Relaxed surfaces of Li2PbTeO6 (R-3)

Miller indices refer to the conventional cell with roughly a = 5.3 Å, c = 27.9 Å. A slab's termination, or an adsorbate's site, needn't be the most stable one. Unless it was free, the lattice is the bulk crystal's, which may come from another functional.

A (0001) slab (8 Li, 24 O, 4 Pb and 4 Te atoms), relaxed in r2SCAN+rVV10:
40
Lattice="5.3436 0 0 -2.6718 4.6277 0 0 0 32.1983" pbc="T T F"
Li 0 0 7.503
O 1.907 0.123 7.875
O 4.283 1.59 7.875
O 1.825 2.914 7.875
Te 2.672 1.543 8.918
Pb 0 3.085 9.062
O 3.423 0.188 10.103
O 1.123 1.569 10.103
O 3.469 2.87 10.103
Li 0 0 10.92
Li 2.672 1.543 11.848
O 1.522 0.027 12.601
O 4.559 1.305 12.601
O 1.934 3.296 12.601
Pb 0 3.085 13.471
Te 0 0 13.85
O 0.719 1.486 14.824
O -1.744 3.262 14.824
O 1.025 4.507 14.824
Li 2.672 1.543 15.508
Li 0 3.085 16.691
O 1.647 0.12 17.374
O 4.416 1.366 17.374
O 1.953 3.141 17.374
Te 0 0 18.348
Pb 2.672 1.543 18.727
O 0.738 1.332 19.598
O -1.887 3.323 19.598
O 1.15 4.601 19.598
Li 0 3.085 20.35
Li 0 0 21.278
O -0.798 1.757 22.095
O 1.549 3.058 22.095
O -0.751 4.44 22.095
Pb 2.672 1.543 23.136
Te 0 3.085 23.28
O 0.847 1.713 24.324
O -1.611 3.038 24.324
O 0.765 4.504 24.324
Li 0 0 24.696

A (0001) slab (12 Li, 36 O, 6 Pb and 6 Te atoms), relaxed in r2SCAN+rVV10 with the first 22 atoms held:
60
Lattice="5.3436 0 0 -2.6718 4.6277 0 0 0 41.7053" pbc="T T F"
Li 2.672 1.543 15.481
Li 0 3.085 16.717
O 1.639 0.111 17.382
O 4.428 1.364 17.382
O 1.949 3.153 17.382
Te 0 0 18.369
Pb 2.672 1.543 18.711
O 0.746 1.327 19.61
O -1.896 3.318 19.61
O 1.15 4.61 19.61
Li 0 3.085 20.403
Li 0 0 21.302
O -0.746 1.758 22.096
O 1.522 3.103 22.096
O -0.776 4.395 22.096
Pb 2.672 1.543 22.994
Te 0 3.085 23.336
O 0.915 1.722 24.323
O -1.639 2.974 24.323
O 0.723 4.56 24.323
Li 0 0 24.988
Li 2.672 1.543 26.224
Li 0 0 7.503
O 1.907 0.123 7.875
O 4.283 1.59 7.875
O 1.825 2.914 7.875
Te 2.672 1.543 8.918
Pb 0 3.085 9.063
O 3.423 0.188 10.104
O 1.123 1.569 10.104
O 3.469 2.87 10.104
Li 0 0 10.92
Li 2.672 1.543 11.846
O 1.523 0.026 12.601
O 4.559 1.306 12.601
O 1.933 3.296 12.601
Pb 0 3.085 13.475
Te 0 0 13.849
O 0.721 1.485 14.823
O -1.746 3.261 14.823
O 1.025 4.51 14.823
O -0.721 1.6 26.882
O 1.647 3.203 26.882
O -0.925 4.452 26.882
Te 0 3.085 27.856
Pb 0 0 28.231
O 0.784 1.779 29.105
O -1.523 3.059 29.105
O 0.739 4.417 29.105
Li 2.672 1.543 29.859
Li 0 3.085 30.785
O 1.874 0.215 31.601
O 4.22 1.516 31.601
O 1.921 2.897 31.601
Pb 0 0 32.642
Te 2.672 1.543 32.787
O 3.519 0.171 33.83
O 1.06 1.495 33.83
O 3.436 2.962 33.83
Li 0 3.085 34.202
